Relaxed point defects in Pt7Sc (Fm-3m)

Each is one defect in a periodic cell, named by the atoms that it adds and removes. Nearby atoms may have rearranged, and its site needn't be the most stable one. Unless it was free, the lattice is the bulk crystal's, which may come from another functional.

One Pt vacancy (Pt41Sc6), relaxed in PBEsol:
47
Lattice="7.8759 3.9379 -3.9379 3.9379 -7.8759 -3.9379 -7.8759 3.9379 -3.9379" pbc="T T T"
Pt 3.941 -1.949 -9.852
Pt 1.978 0.036 -9.849
Pt 1.977 3.904 -9.837
Sc 3.941 0.09 -7.966
Sc 0.012 -3.938 -7.873
Pt 3.938 -3.936 -7.874
Sc 7.864 -3.935 -7.876
Pt 1.984 -1.953 -7.884
Pt 5.893 -1.956 -7.887
Pt 0 0 -7.876
Pt -1.984 1.953 -7.868
Pt 1.978 1.973 -7.912
Sc -0.012 3.938 -7.879
Pt -3.938 -3.879 -7.817
Pt -1.978 -1.973 -7.84
Pt 9.853 -1.976 -7.842
Pt 3.935 -5.914 -5.887
Pt -1.977 -3.904 -5.914
Pt 1.982 -3.949 -5.894
Pt 5.892 -3.946 -5.891
Pt 0.013 -1.971 -5.905
Pt 3.938 -1.969 -5.907
Pt 7.863 -1.967 -5.909
Pt -1.978 -0.036 -5.903
Pt 1.984 0.008 -5.923
Pt 5.893 0.012 -5.919
Pt -3.941 1.949 -5.9
Pt 0 1.978 -5.898
Pt 3.941 1.976 -5.927
Pt -1.969 3.938 -5.907
Pt 1.978 3.938 -5.928
Pt -1.977 -1.962 -3.972
Pt -3.938 -0.059 -3.997
Pt 0 -3.938 -3.938
Pt 1.982 -1.982 -3.926
Sc 0.012 -0.003 -3.937
Pt 3.938 -0.002 -3.939
Pt -1.978 1.948 -3.938
Pt -5.907 1.969 -3.938
Pt 1.969 1.969 -3.938
Pt 5.916 1.99 -3.938
Sc 3.935 -4.028 -3.848
Pt 0 -1.963 -1.963
Pt -1.969 0 -1.969
Pt -3.938 1.963 -1.975
Pt 3.938 1.96 -1.978
Pt 1.96 0 -1.948
